Relaxed surfaces of HgZn3Se4 (I-42m)

Miller indices refer to the conventional cell with roughly a = 5.8 Å, c = 11.5 Å. A slab's termination, or an adsorbate's site, needn't be the most stable one. Unless it was free, the lattice is the bulk crystal's, which may come from another functional.

A (102) slab (6 Hg, 24 Se and 18 Zn atoms), relaxed in r2SCAN+rVV10:
48
Lattice="5.7668 0 0 0 16.28 0 0 0 24.5534" pbc="T T F"
Se 1.692 8.145 6.817
Se 1.278 4.218 7.015
Se 1.368 16.094 7.04
Se 1.396 12.15 7.117
Hg 2.521 2.046 7.663
Zn 2.573 6.101 7.696
Zn 2.58 10.177 7.7
Zn 2.545 14.144 7.755
Hg 0.159 8.132 8.931
Zn 0.091 4.049 9.129
Zn 0.069 12.168 9.147
Zn 0.093 16.232 9.093
Se 4.473 14.21 9.164
Se 4.354 5.998 9.288
Se 4.329 10.232 9.311
Se 4.515 1.994 9.356
Se 1.638 4.046 11.081
Se 1.406 0.083 11.2
Se 1.424 12.052 11.224
Zn 2.978 1.981 11.297
Zn 2.963 6.105 11.318
Se 1.555 8.093 11.28
Zn 2.941 10.111 11.355
Hg 2.956 14.22 11.38
Hg 0.073 4.01 13.173
Zn 0.058 8.119 13.199
Zn 0.08 12.125 13.235
Se 4.308 6.179 13.329
Se 4.438 10.137 13.273
Zn 0.095 16.249 13.257
Se 4.29 1.867 13.353
Se 4.521 14.184 13.473
Se 1.446 7.999 15.242
Se 1.632 16.236 15.198
Se 1.471 12.232 15.265
Se 1.589 4.02 15.39
Zn 2.952 6.062 15.406
Zn 2.974 14.181 15.425
Zn 2.976 1.998 15.461
Hg 3.042 10.098 15.622
Zn 5.428 4.086 16.799
Zn 5.463 8.053 16.853
Zn 5.457 12.129 16.857
Hg 5.405 16.184 16.89
Se 4.279 6.08 17.436
Se 4.252 2.136 17.514
Se 4.161 14.012 17.538
Se 4.575 10.085 17.737

A (110) slab (3 Hg, 12 Se and 9 Zn atoms), relaxed in r2SCAN+rVV10 with the first 8 atoms held:
24
Lattice="7.045 0 0 -2.3245 6.6504 0 0 0 24.4625" pbc="T T F"
Se 3.595 2.449 11.148
Zn 3.522 0 11.276
Zn -1.162 3.325 11.276
Se -1.09 5.774 11.404
Zn 0 0 13.315
Se -0.129 2.434 13.315
Hg 2.36 3.325 13.315
Se 2.38 5.969 13.315
Se -1.088 5.773 6.857
Se 3.497 2.519 7.114
Zn 3.211 0.204 7.687
Zn 5.588 3.552 7.687
Zn 2.402 3.295 9.144
Hg -2.21 6.569 9.096
Se 0.052 2.587 9.28
Se 2.295 5.748 9.28
Se -1.071 5.76 15.205
Zn -1.111 3.315 15.418
Zn 1.225 6.606 15.418
Se 3.628 2.425 15.481
Hg 6.699 0.246 16.928
Zn 2.057 3.541 16.861
Se -0.061 2.724 17.528
Se 2.129 5.809 17.528

A (001) slab (3 Hg, 12 Se and 9 Zn atoms), relaxed in r2SCAN+rVV10 with the first 14 atoms held:
24
Lattice="5.7668 0 0 0 5.7668 0 0 0 31.3748" pbc="T T F"
Se 4.416 1.351 11.301
Se 1.351 4.416 11.301
Zn 0 0 12.815
Hg 2.883 2.883 12.815
Se 1.351 1.351 14.329
Se 4.416 4.416 14.329
Zn 2.883 0 15.687
Zn 0 2.883 15.687
Se 4.234 1.532 17.046
Se 1.532 4.234 17.046
Hg 0 0 18.56
Zn 2.883 2.883 18.56
Se 1.532 1.532 20.074
Se 4.234 4.234 20.074
Hg 0 0 8.197
Se 1.709 1.709 8.493
Se 4.057 4.057 8.493
Zn 2.883 0 9.912
Zn 0 2.883 9.912
Zn 2.883 0 21.458
Zn 0 2.883 21.458
Se 4.186 1.581 22.891
Se 1.581 4.186 22.891
Zn 0 0 23.023

A (103) slab (8 Hg, 32 Se and 24 Zn atoms), relaxed in r2SCAN+rVV10 with the first 22 atoms held:
64
Lattice="10.777 0 0 3.0858 11.1131 0 0 0 26.9017" pbc="T T F"
Se 1.532 0.977 11.342
Se 3.075 6.533 11.342
Zn 4.605 4.706 11.856
Zn 6.148 10.263 11.856
Se 6.858 5.483 12.37
Se 8.401 11.039 12.37
Zn 8.451 3.638 12.653
Zn 9.994 9.195 12.653
Se 10.669 4.613 13.037
Se 12.212 10.169 13.037
Hg 1.52 2.571 13.451
Hg 3.062 8.127 13.451
Se 3.967 3.481 13.864
Se 5.51 9.038 13.864
Zn 5.365 1.503 14.248
Zn 6.908 7.059 14.248
Se 7.681 2.262 14.532
Se 9.224 7.818 14.532
Zn 9.211 0.435 15.046
Zn 10.754 5.991 15.046
Se 0.687 1.211 15.56
Se 2.23 6.768 15.56
Se 3.958 6.566 7.243
Se 2.57 1.127 7.341
Se 9.26 10.886 7.905
Se 7.741 5.207 7.954
Hg 3.665 10.977 7.971
Zn 5.354 5.025 8.242
Zn 6.972 10.484 8.379
Se 11.547 4.375 8.935
Zn 9.261 3.823 9.124
Zn 10.462 9.311 9.102
Zn 3.789 7.634 9.279
Se 12.89 9.612 9.3
Zn 2.213 2.513 9.447
Se 4.518 3.335 9.836
Se 6.012 8.866 9.856
Hg 7.605 6.71 10.082
Hg 6.089 1.241 10.162
Se 8.556 2.15 10.688
Se 10.065 7.669 10.733
Zn 11.592 5.654 10.973
Zn 10.008 0.227 11.119
Zn 5.373 10.502 15.786
Zn 3.69 4.839 15.93
Se 4.541 0.257 16.209
Se 6.023 5.817 16.174
Hg 7.662 3.762 16.765
Hg 9.233 9.267 16.804
Se 11.706 10.262 17.038
Se 10.099 4.777 17.062
Zn 0.858 2.872 17.459
Zn 13.013 8.083 17.621
Se 4.672 8.929 17.615
Zn 4.733 2.072 17.745
Zn 6.595 7.39 17.832
Se 3.064 3.718 17.968
Zn 8.527 1.054 18.489
Zn 10.371 6.611 18.67
Se 6.745 2.537 18.925
Hg 3.97 10.89 18.927
Se 8.453 8.063 19.022
Se 10.569 1.874 19.536
Se 12.35 7.238 19.663
